Relaxed point defects in PCsK2 (Fm-3m)

Each is one defect in a periodic cell, named by the atoms that it adds and removes. Nearby atoms may have rearranged, and its site needn't be the most stable one. Unless it was free, the lattice is the bulk crystal's, which may come from another functional.

One K vacancy (Cs12K23P12, charge -1), relaxed in r2SCAN+rVV10:
47
Lattice="-8.0399 0 -8.0399 -8.0399 8.0399 0 8.0399 8.0399 -8.0399" pbc="T T T"
K -2.181 10.048 -14.069
K -6.02 13.861 -14.07
K -1.913 6.134 -13.962
Cs 0.577 8.587 -12.621
P -4.052 8.036 -12.056
P -8.044 12.027 -12.064
Cs -3.917 4.115 -11.961
Cs -3.978 12.083 -11.976
P -0.068 12.138 -11.999
P -3.939 16.013 -12.004
K -1.779 6.257 -10.287
K 1.915 6.119 -10.141
K -1.903 9.941 -10.149
K -6.167 5.934 -9.962
K -6.03 10.061 -10.008
K -2.07 14.026 -10.008
K -10.142 9.905 -9.946
K 2.002 10.046 -9.856
Cs -3.916 7.934 -8.15
P -3.92 4.105 -8.133
Cs -0.119 4.127 -8.129
Cs 4.059 7.964 -8.073
P -3.992 12.091 -8.07
Cs -0.097 12.109 -8.079
P -0.063 16.015 -8.124
P -0.006 8.037 -8.008
P -8.006 8.067 -8.047
P 3.943 11.976 -7.967
Cs -7.534 3.553 -7.574
Cs -12.556 8.531 -7.561
K -10.053 6.018 -6.266
K -5.976 10.097 -6.083
K 2.019 5.988 -6.04
K -6.059 6.272 -5.997
K -9.835 10.009 -5.997
K 1.961 9.999 -5.981
K -2.054 10.058 -6.044
K -2.117 5.93 -5.879
Cs -4.528 3.523 -4.53
P 0.034 4.023 -4.055
Cs -0.058 7.989 -3.972
P -4.003 8.069 -4.043
Cs -8.192 7.888 -3.875
K -6.065 10.013 -2.253
K -2.017 2.246 -2.006
K -5.801 6.015 -2.006
K -2.126 5.917 -1.907
